Relaxed structures from a DFT study of interstitial W inside the layer in free-standing monolayer WSe2 (2H) under 2% biaxial tension

They can include metastable forms and reference structures, such as a clean host or a free molecule. Learned potentials proposed many of the starting structures, and made any amorphous part.

A slab (Se72W37, charge +2), relaxed in r2SCAN+rVV10:
109
Lattice="20.191 0 0 -10.0955 17.4859 0 0 0 19" pbc="T T F"
Se 0.001 2.189 7.719
Se -6.516 13.475 7.719
Se 6.517 13.476 7.717
Se -3.358 7.775 7.846
Se 0.001 7.787 7.849
Se 3.359 7.775 7.846
Se -1.668 10.677 7.849
Se 1.669 10.677 7.849
Se 0.001 13.591 7.846
Se 6.742 1.949 7.859
Se 10.096 1.948 7.852
Se 13.45 1.949 7.86
Se 3.38 1.972 7.861
Se 16.812 1.972 7.861
Se -1.705 4.921 7.855
Se 1.706 4.921 7.855
Se 5.061 4.867 7.851
Se 8.419 4.853 7.852
Se 11.773 4.853 7.852
Se 15.131 4.867 7.851
Se 6.728 7.754 7.851
Se 10.096 7.758 7.859
Se 13.464 7.754 7.851
Se -5.003 10.633 7.855
Se 5.004 10.633 7.855
Se 8.396 10.658 7.861
Se 11.797 10.658 7.862
Se -3.298 13.586 7.855
Se 3.299 13.587 7.855
Se 10.099 13.561 7.87
Se -8.38 16.534 7.871
Se -5.015 16.511 7.86
Se -1.667 16.52 7.851
Se 1.668 16.52 7.851
Se 5.016 16.512 7.861
Se 8.381 16.535 7.87
W 3.427 0.034 9.5
W 10.096 0.01 9.5
W 16.766 0.034 9.5
W 0.001 0.532 9.5
W 5.058 2.934 9.5
W 8.422 2.918 9.5
W 11.77 2.918 9.5
W 15.134 2.933 9.501
W -1.678 2.984 9.501
W 1.68 2.984 9.5
W 6.74 5.823 9.5
W 10.096 5.818 9.5
W 13.452 5.822 9.5
W 0.001 5.864 9.5
W 3.388 5.856 9.5
W 16.805 5.856 9.5
W -1.679 8.744 9.5
W 1.68 8.744 9.5
W 5.035 8.709 9.5
W 8.402 8.724 9.5
W 11.791 8.723 9.5
W 15.157 8.709 9.5
W -6.667 11.624 9.501
W -3.334 11.638 9.5
W 3.335 11.639 9.5
W 6.669 11.625 9.5
W 10.096 11.587 9.501
W 0.001 11.653 9.5
W -7.95 14.303 9.5
W 7.951 14.303 9.5
W -4.989 14.533 9.5
W 4.99 14.533 9.5
W -1.647 14.576 9.5
W 1.648 14.576 9.5
W 10.096 15.541 9.5
W -3.343 17.484 9.5
W 3.344 17.484 9.501
Se 6.742 1.949 11.141
Se 10.096 1.948 11.149
Se 13.45 1.949 11.141
Se 3.38 1.972 11.139
Se 16.812 1.972 11.14
Se -1.704 4.921 11.146
Se 1.706 4.921 11.145
Se 5.061 4.867 11.149
Se 8.419 4.853 11.149
Se 11.773 4.853 11.149
Se 15.131 4.867 11.15
Se 6.728 7.754 11.149
Se 10.096 7.757 11.141
Se 13.464 7.754 11.15
Se -5.002 10.633 11.146
Se 5.004 10.633 11.145
Se 8.395 10.658 11.14
Se 11.797 10.657 11.14
Se -3.298 13.587 11.145
Se 3.299 13.587 11.145
Se 10.096 13.561 11.131
Se -8.379 16.534 11.13
Se -5.015 16.512 11.14
Se -1.667 16.52 11.149
Se 1.668 16.52 11.15
Se 5.016 16.511 11.14
Se 8.38 16.533 11.13
Se -3.358 7.775 11.155
Se 0.001 7.787 11.151
Se 3.359 7.775 11.155
Se -1.668 10.677 11.151
Se 1.669 10.677 11.151
Se 0.001 13.592 11.155
Se 0.001 2.189 11.282
Se -6.516 13.476 11.283
Se 6.518 13.476 11.283

A slab (Se72W37, charge +2, net moment 2 μB), relaxed in r2SCAN+rVV10:
109
Lattice="20.191 0 0 -10.0955 17.4859 0 0 0 19" pbc="T T F"
Se 0.001 2.192 7.812
Se -1.691 5.098 7.765
Se 1.693 5.098 7.765
Se 0.001 7.89 7.847
Se -5.045 10.685 7.848
Se -1.676 10.71 7.842
Se 1.679 10.71 7.842
Se 5.048 10.684 7.848
Se -6.66 13.552 7.84
Se -3.315 13.56 7.849
Se 0.001 13.597 7.844
Se 3.317 13.56 7.849
Se 6.662 13.552 7.84
Se -8.243 16.433 7.847
Se -4.843 16.415 7.753
Se 4.845 16.415 7.753
Se 8.246 16.433 7.846
Se 3.268 1.894 7.924
Se 6.721 1.947 7.861
Se 13.472 1.947 7.861
Se 16.925 1.893 7.924
Se 10.097 1.957 7.852
Se 5.044 4.854 7.862
Se 8.413 4.859 7.859
Se 11.78 4.859 7.859
Se 15.149 4.854 7.861
Se -3.394 7.835 7.855
Se 3.396 7.835 7.855
Se 6.742 7.77 7.851
Se 10.097 7.767 7.854
Se 13.451 7.77 7.851
Se 8.417 10.678 7.856
Se 11.776 10.678 7.856
Se 10.097 13.613 7.876
Se -1.637 16.509 7.851
Se 1.639 16.509 7.851
W 10.097 0.014 9.5
W 1.391 0.777 9.5
W 18.803 0.777 9.5
W 5.034 2.909 9.5
W 8.411 2.913 9.5
W 11.782 2.913 9.5
W 15.159 2.909 9.5
W -1.645 3.35 9.5
W 1.647 3.35 9.5
W 6.727 5.833 9.5
W 10.096 5.83 9.5
W 13.466 5.833 9.5
W -3.372 5.897 9.5
W 3.374 5.897 9.5
W 0.001 5.971 9.5
W 8.416 8.736 9.5
W 11.777 8.736 9.5
W -1.694 8.802 9.5
W 1.696 8.802 9.5
W 5.075 8.765 9.5
W 15.118 8.765 9.5
W -6.716 11.64 9.5
W -3.35 11.64 9.5
W 3.353 11.64 9.5
W 6.718 11.64 9.5
W 0.001 11.67 9.5
W 10.097 11.653 9.5
W -8.312 14.483 9.5
W -4.97 14.54 9.5
W 4.972 14.539 9.5
W 8.314 14.483 9.5
W -1.657 14.561 9.5
W 1.66 14.561 9.5
W -6.373 17.221 9.5
W 6.375 17.221 9.5
W -3.313 17.463 9.5
W 3.315 17.463 9.5
Se 3.268 1.894 11.076
Se 6.721 1.947 11.139
Se 13.472 1.947 11.139
Se 16.925 1.894 11.075
Se 10.097 1.957 11.148
Se 5.044 4.854 11.138
Se 8.413 4.859 11.141
Se 11.78 4.859 11.141
Se 15.149 4.854 11.138
Se -3.394 7.835 11.145
Se 3.396 7.835 11.145
Se 6.742 7.77 11.149
Se 10.096 7.767 11.146
Se 13.451 7.77 11.149
Se 8.417 10.678 11.143
Se 11.776 10.678 11.144
Se 10.097 13.613 11.124
Se -1.637 16.509 11.149
Se 1.639 16.509 11.149
Se 0.001 2.191 11.188
Se -1.692 5.098 11.235
Se 1.693 5.098 11.235
Se 0.001 7.89 11.153
Se -5.045 10.684 11.152
Se -1.676 10.71 11.158
Se 1.679 10.71 11.158
Se 5.048 10.684 11.152
Se -6.66 13.552 11.16
Se -3.315 13.56 11.151
Se 0.001 13.597 11.156
Se 3.317 13.56 11.151
Se 6.662 13.552 11.16
Se -8.243 16.433 11.154
Se -4.843 16.415 11.247
Se 4.845 16.415 11.247
Se 8.246 16.433 11.153

A slab (Se72W37, charge +2), relaxed in r2SCAN+rVV10:
109
Lattice="20.191 0 0 -10.0955 17.4859 0 0 0 19" pbc="T T F"
Se 0.001 2.142 7.806
Se -1.689 5.081 7.767
Se 1.692 5.081 7.767
Se 0.001 7.877 7.845
Se -5.048 10.686 7.848
Se -1.675 10.697 7.843
Se 1.678 10.697 7.843
Se 5.05 10.686 7.848
Se -3.295 13.546 7.842
Se 3.298 13.546 7.842
Se 0.001 13.584 7.841
Se -8.165 16.428 7.828
Se -4.809 16.408 7.754
Se 4.812 16.408 7.754
Se 8.168 16.429 7.828
Se -1.627 16.501 7.849
Se 1.629 16.501 7.849
Se 3.268 1.885 7.929
Se 6.73 1.946 7.86
Se 13.463 1.946 7.861
Se 16.924 1.885 7.929
Se 10.097 1.957 7.851
Se 5.047 4.846 7.863
Se 15.147 4.846 7.864
Se 8.415 4.865 7.859
Se 11.779 4.865 7.859
Se -3.395 7.825 7.856
Se 3.398 7.825 7.856
Se 6.745 7.776 7.851
Se 10.097 7.781 7.856
Se 13.448 7.776 7.851
Se 8.425 10.704 7.859
Se 11.768 10.704 7.859
Se -6.641 13.566 7.855
Se 6.644 13.566 7.854
Se 10.097 13.679 7.872
W 10.097 0.01 9.5
W 1.395 0.759 9.5
W 18.797 0.76 9.5
W 5.039 2.897 9.5
W 8.416 2.918 9.5
W 11.777 2.918 9.5
W 15.154 2.897 9.5
W -1.627 3.331 9.5
W 1.63 3.331 9.5
W 6.729 5.836 9.5
W 10.097 5.839 9.5
W 13.465 5.837 9.5
W -3.371 5.885 9.5
W 3.373 5.885 9.5
W 0.001 5.96 9.5
W -1.692 8.789 9.5
W 1.695 8.789 9.5
W 5.077 8.764 9.5
W 8.417 8.753 9.5
W 11.777 8.753 9.5
W 15.116 8.765 9.5
W -6.716 11.649 9.5
W -3.346 11.633 9.5
W 3.349 11.633 9.5
W 6.719 11.649 9.5
W 0.001 11.658 9.5
W 10.097 11.704 9.5
W -8.304 14.525 9.5
W -4.924 14.537 9.5
W -1.649 14.549 9.5
W 1.652 14.549 9.5
W 4.927 14.537 9.5
W 8.306 14.525 9.5
W -6.349 17.214 9.5
W 6.351 17.214 9.5
W -3.293 17.462 9.5
W 3.296 17.462 9.5
Se 3.269 1.885 11.071
Se 6.73 1.946 11.139
Se 13.463 1.946 11.139
Se 16.925 1.885 11.071
Se 10.097 1.957 11.149
Se 5.047 4.846 11.136
Se 15.147 4.846 11.136
Se 8.415 4.865 11.141
Se 11.778 4.865 11.141
Se -3.395 7.825 11.143
Se 3.398 7.825 11.143
Se 6.745 7.776 11.149
Se 10.097 7.781 11.144
Se 13.448 7.776 11.149
Se 8.425 10.704 11.141
Se 11.768 10.704 11.141
Se -6.641 13.566 11.145
Se 6.644 13.566 11.146
Se 10.097 13.678 11.128
Se 0.001 2.142 11.194
Se -1.689 5.081 11.233
Se 1.692 5.081 11.233
Se 0.001 7.877 11.154
Se -5.047 10.686 11.151
Se -1.675 10.697 11.157
Se 1.678 10.697 11.157
Se 5.05 10.686 11.151
Se -3.295 13.546 11.158
Se 3.298 13.546 11.158
Se 0.001 13.584 11.159
Se -8.165 16.428 11.173
Se -4.809 16.408 11.246
Se 4.812 16.408 11.246
Se 8.168 16.429 11.172
Se -1.627 16.501 11.151
Se 1.629 16.501 11.151

A slab (Se72W37), relaxed in r2SCAN+rVV10:
109
Lattice="20.191 0 0 -10.0955 17.4859 0 0 0 19" pbc="T T F"
Se 0.001 2.255 7.816
Se -1.695 5.117 7.77
Se 1.697 5.117 7.77
Se 0.001 7.902 7.846
Se -5.046 10.692 7.845
Se -1.677 10.717 7.845
Se 1.68 10.717 7.845
Se 5.049 10.692 7.845
Se -3.318 13.559 7.847
Se 0.001 13.599 7.844
Se 3.321 13.559 7.847
Se 10.097 13.56 7.848
Se -4.864 16.407 7.761
Se 4.867 16.407 7.761
Se 3.266 1.882 7.926
Se 6.713 1.94 7.864
Se 10.097 1.948 7.854
Se 13.481 1.94 7.864
Se 16.927 1.882 7.926
Se 5.039 4.851 7.864
Se 8.41 4.852 7.862
Se 11.783 4.852 7.862
Se 15.154 4.851 7.864
Se -3.395 7.847 7.855
Se 3.397 7.847 7.855
Se 6.739 7.767 7.855
Se 10.097 7.761 7.854
Se 13.455 7.767 7.855
Se 8.409 10.669 7.862
Se 11.784 10.669 7.862
Se -6.687 13.568 7.859
Se 6.69 13.568 7.859
Se -8.306 16.436 7.867
Se 8.309 16.436 7.867
Se -1.646 16.504 7.855
Se 1.648 16.504 7.855
W 10.097 0.005 9.5
W 1.345 0.804 9.5
W 18.848 0.805 9.5
W 5.024 2.903 9.5
W 8.41 2.906 9.5
W 11.783 2.906 9.5
W 15.169 2.904 9.5
W -1.663 3.363 9.5
W 1.665 3.363 9.5
W 6.723 5.827 9.5
W 10.097 5.824 9.5
W 13.47 5.827 9.5
W -3.376 5.916 9.5
W 3.378 5.915 9.5
W 0.001 5.995 9.5
W 8.417 8.726 9.5
W 11.776 8.726 9.5
W -1.693 8.809 9.5
W 1.695 8.809 9.5
W 5.073 8.774 9.5
W 15.121 8.774 9.5
W -6.705 11.639 9.5
W -3.354 11.643 9.5
W 3.357 11.643 9.5
W 6.708 11.639 9.5
W 10.097 11.638 9.5
W 0.001 11.675 9.5
W -4.958 14.538 9.5
W 4.961 14.538 9.5
W 8.405 14.467 9.5
W 11.789 14.467 9.5
W -1.66 14.553 9.5
W 1.663 14.553 9.5
W -6.418 17.203 9.5
W 6.421 17.203 9.5
W -3.325 17.456 9.5
W 3.328 17.456 9.5
Se 3.266 1.882 11.074
Se 6.713 1.94 11.136
Se 10.097 1.948 11.146
Se 13.481 1.94 11.136
Se 16.927 1.882 11.074
Se 5.039 4.851 11.136
Se 8.41 4.852 11.138
Se 11.783 4.852 11.138
Se 15.154 4.851 11.136
Se -3.395 7.847 11.145
Se 3.397 7.847 11.145
Se 6.739 7.767 11.145
Se 10.097 7.761 11.146
Se 13.455 7.767 11.145
Se 8.409 10.669 11.138
Se 11.784 10.669 11.138
Se -6.687 13.568 11.141
Se 6.69 13.568 11.141
Se -8.306 16.436 11.133
Se 8.309 16.436 11.133
Se -1.646 16.504 11.145
Se 1.648 16.504 11.145
Se 0.001 2.255 11.184
Se -1.695 5.117 11.23
Se 1.697 5.117 11.23
Se 0.001 7.902 11.154
Se -5.046 10.692 11.155
Se -1.677 10.717 11.155
Se 1.68 10.717 11.155
Se 5.049 10.692 11.155
Se -3.318 13.559 11.153
Se 0.001 13.599 11.156
Se 3.321 13.559 11.153
Se 10.097 13.56 11.152
Se -4.864 16.407 11.239
Se 4.867 16.407 11.239

A slab (Se72W37, charge +1, net moment 1 μB), relaxed in r2SCAN+rVV10:
109
Lattice="20.191 0 0 -10.0955 17.4859 0 0 0 19" pbc="T T F"
Se 0.001 2.21 7.809
Se -1.692 5.105 7.768
Se 1.694 5.105 7.768
Se 0.001 7.894 7.845
Se -5.046 10.687 7.847
Se -1.677 10.71 7.844
Se 1.679 10.71 7.844
Se 5.048 10.687 7.847
Se -3.308 13.556 7.845
Se 0.001 13.594 7.843
Se 3.31 13.556 7.845
Se -4.844 16.408 7.757
Se 4.846 16.408 7.758
Se 3.265 1.884 7.927
Se 6.719 1.943 7.862
Se 13.474 1.943 7.863
Se 16.927 1.884 7.927
Se 10.097 1.952 7.853
Se 5.042 4.849 7.863
Se 15.151 4.849 7.864
Se 8.412 4.857 7.86
Se 11.781 4.857 7.861
Se -3.395 7.838 7.855
Se 3.397 7.838 7.855
Se 6.742 7.77 7.853
Se 10.097 7.768 7.854
Se 13.452 7.77 7.853
Se 8.416 10.681 7.859
Se 11.778 10.681 7.859
Se -6.66 13.561 7.852
Se 6.663 13.562 7.852
Se 10.097 13.612 7.869
Se -8.247 16.432 7.852
Se 8.249 16.433 7.852
Se -1.638 16.505 7.853
Se 1.641 16.505 7.853
W 10.097 0.008 9.5
W 1.364 0.794 9.5
W 18.828 0.794 9.5
W 5.03 2.902 9.5
W 8.412 2.911 9.5
W 11.781 2.911 9.5
W 15.162 2.902 9.5
W -1.646 3.354 9.5
W 1.648 3.354 9.5
W 6.726 5.831 9.5
W 10.097 5.829 9.5
W 13.468 5.831 9.5
W -3.374 5.903 9.5
W 3.377 5.903 9.5
W 0.001 5.983 9.5
W 8.417 8.737 9.5
W 11.776 8.737 9.5
W -1.693 8.802 9.5
W 1.695 8.802 9.5
W 5.075 8.768 9.5
W 15.119 8.769 9.5
W -6.712 11.639 9.5
W -3.351 11.64 9.5
W 3.353 11.64 9.5
W 6.714 11.639 9.5
W 0.001 11.669 9.5
W 10.097 11.659 9.5
W -8.337 14.491 9.5
W -4.945 14.538 9.5
W 4.948 14.538 9.5
W 8.34 14.491 9.5
W -1.655 14.554 9.5
W 1.658 14.554 9.5
W -6.39 17.21 9.5
W 6.392 17.21 9.5
W -3.314 17.46 9.5
W 3.316 17.459 9.5
Se 3.265 1.884 11.073
Se 6.719 1.943 11.137
Se 13.474 1.943 11.137
Se 16.927 1.884 11.073
Se 10.096 1.952 11.147
Se 5.042 4.849 11.136
Se 15.151 4.849 11.137
Se 8.412 4.857 11.139
Se 11.781 4.857 11.139
Se -3.395 7.838 11.145
Se 3.397 7.838 11.145
Se 6.742 7.77 11.146
Se 10.097 7.768 11.145
Se 13.452 7.77 11.147
Se 8.416 10.681 11.141
Se 11.778 10.681 11.141
Se -6.66 13.561 11.148
Se 6.663 13.561 11.148
Se 10.097 13.612 11.131
Se -8.247 16.432 11.148
Se 8.249 16.433 11.148
Se -1.639 16.505 11.147
Se 1.641 16.505 11.147
Se 0.001 2.21 11.191
Se -1.692 5.105 11.233
Se 1.695 5.105 11.232
Se 0.001 7.894 11.155
Se -5.046 10.687 11.153
Se -1.677 10.71 11.156
Se 1.679 10.71 11.156
Se 5.048 10.687 11.153
Se -3.308 13.556 11.155
Se 0.001 13.594 11.157
Se 3.31 13.555 11.155
Se -4.844 16.408 11.242
Se 4.846 16.408 11.243

A slab (Se72W37, charge +2), relaxed in HSE06:
109
Lattice="20.1177 0 0 -10.0589 17.4225 0 0 0 19" pbc="T T F"
Se 0 2.189 7.726
Se -6.484 13.42 7.727
Se 6.486 13.421 7.725
Se -3.346 7.745 7.847
Se 3.345 7.745 7.847
Se 0 7.758 7.85
Se -1.662 10.636 7.85
Se 1.661 10.635 7.85
Se -0.001 13.539 7.846
Se 6.716 1.94 7.862
Se 10.058 1.94 7.853
Se 13.399 1.94 7.861
Se 3.368 1.965 7.864
Se 16.749 1.966 7.863
Se 5.042 4.849 7.853
Se 8.387 4.834 7.854
Se 11.729 4.835 7.853
Se 15.075 4.85 7.852
Se -1.699 4.905 7.856
Se 1.699 4.906 7.856
Se 6.702 7.724 7.853
Se 10.058 7.729 7.862
Se 13.415 7.725 7.853
Se -4.982 10.591 7.856
Se 4.981 10.59 7.856
Se 8.363 10.616 7.864
Se 11.755 10.617 7.865
Se -3.282 13.534 7.856
Se 3.282 13.534 7.855
Se 10.06 13.51 7.88
Se -4.996 16.45 7.864
Se 4.993 16.45 7.862
Se -8.35 16.473 7.879
Se -1.661 16.457 7.853
Se 1.658 16.457 7.852
Se 8.348 16.472 7.88
W 3.417 0.035 9.5
W 10.058 0.008 9.498
W 16.697 0.036 9.499
W 0 0.529 9.5
W 5.038 2.923 9.5
W 8.39 2.906 9.499
W 11.726 2.906 9.498
W 15.078 2.923 9.498
W -1.676 2.978 9.5
W 1.675 2.978 9.5
W 0 5.843 9.499
W 3.374 5.835 9.499
W 6.715 5.8 9.499
W 10.058 5.796 9.499
W 13.402 5.8 9.498
W 16.743 5.835 9.498
W -1.673 8.711 9.498
W 1.672 8.711 9.498
W 5.014 8.676 9.499
W 8.368 8.691 9.5
W 11.749 8.691 9.5
W 15.103 8.675 9.499
W 10.058 11.538 9.501
W -6.638 11.575 9.501
W -3.32 11.593 9.499
W 0 11.608 9.498
W 3.319 11.593 9.498
W 6.638 11.575 9.499
W -7.921 14.25 9.502
W 7.922 14.25 9.501
W -4.963 14.477 9.5
W -1.64 14.52 9.499
W 1.639 14.52 9.498
W 4.963 14.476 9.498
W 10.06 15.484 9.501
W -3.331 17.417 9.5
W 3.328 17.417 9.498
Se 6.717 1.94 11.137
Se 10.058 1.94 11.144
Se 13.399 1.94 11.135
Se 3.368 1.966 11.136
Se 16.748 1.966 11.135
Se 5.042 4.849 11.145
Se 8.388 4.834 11.144
Se 11.729 4.834 11.144
Se 15.075 4.849 11.145
Se -1.7 4.906 11.141
Se 1.699 4.907 11.142
Se 6.701 7.724 11.145
Se 10.058 7.728 11.137
Se 13.415 7.724 11.145
Se 0 7.759 11.147
Se -4.981 10.59 11.143
Se -1.661 10.635 11.147
Se 1.661 10.636 11.147
Se 4.98 10.591 11.142
Se 8.361 10.615 11.137
Se 11.755 10.615 11.137
Se -3.281 13.533 11.142
Se 0 13.539 11.15
Se 3.281 13.533 11.141
Se 10.057 13.51 11.123
Se -4.995 16.45 11.136
Se 4.992 16.449 11.134
Se -8.35 16.472 11.122
Se -1.66 16.457 11.145
Se 1.659 16.457 11.144
Se 8.345 16.47 11.12
Se -3.345 7.745 11.15
Se 3.345 7.746 11.15
Se -0.001 2.189 11.274
Se -6.483 13.42 11.275
Se 6.483 13.42 11.274

A slab (Se72W37, charge +2), relaxed in HSE06:
109
Lattice="20.1177 0 0 -10.0589 17.4225 0 0 0 19" pbc="T T F"
Se 0.001 2.138 7.815
Se -1.683 5.065 7.77
Se 1.685 5.066 7.771
Se 0.001 7.849 7.846
Se -1.669 10.654 7.845
Se 1.67 10.653 7.845
Se -3.279 13.49 7.844
Se 0 13.528 7.843
Se 3.279 13.49 7.843
Se -4.781 16.338 7.76
Se 4.781 16.338 7.76
Se -8.115 16.36 7.834
Se 8.115 16.36 7.833
Se 3.251 1.871 7.936
Se 6.708 1.934 7.864
Se 10.059 1.945 7.855
Se 13.411 1.933 7.863
Se 16.867 1.869 7.935
Se 5.029 4.825 7.868
Se 8.384 4.844 7.862
Se 11.735 4.844 7.861
Se 15.09 4.824 7.866
Se 6.72 7.745 7.855
Se 10.059 7.749 7.858
Se 13.398 7.745 7.854
Se -3.384 7.795 7.858
Se 3.384 7.795 7.859
Se -5.028 10.642 7.851
Se 5.029 10.642 7.852
Se 8.393 10.661 7.862
Se 11.726 10.661 7.862
Se -6.611 13.51 7.856
Se 6.611 13.508 7.854
Se 10.059 13.627 7.88
Se -1.618 16.435 7.851
Se 1.619 16.434 7.851
W 10.059 0.004 9.5
W 1.393 0.753 9.5
W 18.727 0.753 9.499
W 5.023 2.882 9.5
W 8.385 2.904 9.5
W 11.734 2.903 9.499
W 15.097 2.882 9.499
W -1.625 3.316 9.499
W 1.626 3.318 9.5
W 6.704 5.812 9.5
W 10.059 5.814 9.5
W 13.415 5.811 9.499
W -3.361 5.863 9.499
W 0.001 5.943 9.499
W 3.362 5.863 9.5
W 5.057 8.728 9.5
W 8.386 8.718 9.5
W 11.733 8.718 9.5
W 15.061 8.728 9.499
W -1.687 8.754 9.499
W 1.687 8.754 9.5
W -6.69 11.603 9.5
W -3.332 11.586 9.5
W 0 11.611 9.5
W 3.333 11.586 9.5
W 6.691 11.603 9.5
W 10.059 11.654 9.5
W -8.261 14.467 9.501
W -4.9 14.473 9.5
W -1.642 14.49 9.5
W 1.642 14.49 9.5
W 4.901 14.472 9.499
W 8.261 14.466 9.499
W -6.317 17.151 9.5
W 6.318 17.151 9.499
W -3.273 17.394 9.5
W 3.274 17.394 9.499
Se 3.251 1.871 11.064
Se 6.708 1.934 11.136
Se 10.06 1.945 11.145
Se 13.411 1.934 11.135
Se 16.868 1.87 11.063
Se 5.029 4.825 11.133
Se 8.384 4.844 11.138
Se 11.735 4.844 11.138
Se 15.09 4.824 11.132
Se 6.72 7.745 11.145
Se 10.06 7.749 11.141
Se 13.399 7.744 11.145
Se -3.384 7.794 11.14
Se 3.384 7.795 11.141
Se -5.028 10.642 11.148
Se 5.029 10.642 11.148
Se 8.393 10.661 11.138
Se 11.726 10.661 11.138
Se -6.611 13.509 11.144
Se 6.611 13.509 11.144
Se 10.058 13.627 11.12
Se -1.618 16.434 11.149
Se 1.619 16.434 11.149
Se 0 2.138 11.184
Se -1.684 5.065 11.227
Se 1.684 5.066 11.229
Se 0 7.848 11.153
Se -1.669 10.653 11.154
Se 1.67 10.653 11.155
Se -3.279 13.49 11.156
Se 0 13.528 11.156
Se 3.28 13.49 11.156
Se -4.781 16.338 11.24
Se 4.782 16.338 11.239
Se -8.114 16.361 11.166
Se 8.115 16.36 11.164

A slab (Se72W37, charge +2, net moment 2 μB), relaxed in HSE06:
109
Lattice="20.1177 0 0 -10.0589 17.4225 0 0 0 19" pbc="T T F"
Se 0.001 2.189 7.822
Se -1.685 5.084 7.769
Se 1.687 5.084 7.77
Se 0.001 7.862 7.849
Se -1.671 10.667 7.845
Se 1.672 10.667 7.846
Se -6.633 13.495 7.842
Se 0 13.541 7.847
Se 6.633 13.495 7.841
Se -4.818 16.345 7.759
Se 4.818 16.345 7.758
Se 3.251 1.88 7.932
Se 6.699 1.934 7.865
Se 10.059 1.943 7.856
Se 13.419 1.933 7.864
Se 16.867 1.88 7.931
Se 5.026 4.832 7.867
Se 8.382 4.837 7.863
Se 11.737 4.837 7.862
Se 15.092 4.832 7.865
Se 6.717 7.737 7.855
Se 10.059 7.733 7.857
Se 13.402 7.737 7.854
Se -3.383 7.805 7.857
Se 3.383 7.805 7.858
Se -5.026 10.641 7.851
Se 5.027 10.64 7.851
Se 8.384 10.632 7.861
Se 11.734 10.632 7.861
Se -3.3 13.503 7.851
Se 3.3 13.503 7.851
Se 10.059 13.554 7.882
Se -8.2 16.366 7.856
Se -1.629 16.442 7.853
Se 1.63 16.441 7.853
Se 8.2 16.366 7.855
W 10.059 0.007 9.5
W 1.392 0.773 9.501
W 18.727 0.774 9.499
W 5.018 2.893 9.501
W 8.381 2.897 9.501
W 11.738 2.897 9.5
W 15.1 2.893 9.499
W -1.642 3.34 9.5
W 1.642 3.339 9.501
W 6.701 5.807 9.501
W 10.059 5.803 9.5
W 13.417 5.807 9.5
W -3.362 5.876 9.499
W 3.363 5.876 9.501
W 0 5.955 9.5
W 5.056 8.729 9.501
W 8.385 8.698 9.501
W 11.734 8.698 9.5
W 15.062 8.729 9.5
W -1.688 8.767 9.5
W 1.689 8.767 9.5
W -6.689 11.592 9.5
W -3.338 11.592 9.5
W 0 11.623 9.5
W 3.338 11.592 9.5
W 6.689 11.592 9.5
W 10.059 11.601 9.5
W -8.277 14.419 9.501
W 8.278 14.418 9.5
W -4.947 14.476 9.5
W -1.65 14.501 9.5
W 1.651 14.501 9.5
W 4.947 14.476 9.5
W -6.342 17.156 9.501
W 6.344 17.155 9.499
W -3.295 17.394 9.5
W 3.296 17.394 9.5
Se 3.251 1.88 11.07
Se 6.699 1.933 11.136
Se 10.06 1.943 11.145
Se 13.42 1.933 11.135
Se 16.868 1.88 11.068
Se 5.026 4.832 11.135
Se 8.382 4.837 11.138
Se 11.737 4.837 11.138
Se 15.093 4.832 11.134
Se 6.717 7.737 11.146
Se 10.059 7.733 11.144
Se 13.402 7.737 11.146
Se -3.382 7.805 11.142
Se 3.383 7.805 11.143
Se -5.026 10.64 11.15
Se 5.027 10.64 11.15
Se 8.384 10.632 11.14
Se 11.734 10.632 11.14
Se -3.3 13.503 11.149
Se 3.301 13.503 11.149
Se 10.059 13.554 11.119
Se -8.199 16.366 11.145
Se -1.629 16.442 11.147
Se 1.63 16.442 11.147
Se 8.2 16.366 11.143
Se 0 2.189 11.178
Se -1.686 5.084 11.23
Se 1.686 5.084 11.231
Se 0 7.862 11.152
Se -1.671 10.667 11.155
Se 1.672 10.667 11.155
Se -6.633 13.496 11.159
Se 0 13.541 11.154
Se 6.633 13.496 11.158
Se -4.818 16.345 11.242
Se 4.818 16.345 11.241
